Relaxed crystal structures

Ag2InGaTe4 (I-4), relaxed in r2SCANh:
{"group": "I-4", "cell": {"a": 6.442, "c": 12.424}, "sites": [["Ag", "2a", 0, 0, 0], ["Ag", "2c", 0, 0.5, 0.25], ["In", "2b", 0, 0, 0.5], ["Ga", "2d", 0, 0.5, 0.75], ["Te", "8g", 0.2375, 0.2601, 0.8698]]}

ZnInGaO4 (Cm), relaxed in r2SCAN:
{"group": "Cm", "cell": {"a": 5.738, "b": 9.951, "c": 8.825, "beta": 102.41}, "sites": [["Zn", "2a", 0, 0, 0], ["Zn", "4b", 0.0648, 0.1665, 0.7045], ["In", "2a", 0.7845, 0, 0.3509], ["In", "4b", 0.28, 0.167, 0.3521], ["Ga", "2a", 0.5671, 0, 0.7032], ["Ga", "4b", 0.4983, 0.1661, 0.0003], ["O", "2a", 0.0806, 0, 0.2329], ["O", "2a", 0.494, 0, 0.4817], ["O", "2a", 0.6444, 0, 0.9841], ["O", "2a", 0.8991, 0, 0.7504], ["O", "4b", 0.0713, 0.3346, 0.2268], ["O", "4b", 0.1659, 0.1759, 0.9775], ["O", "4b", 0.423, 0.158, 0.7522], ["O", "4b", 0.4867, 0.332, 0.4738]]}
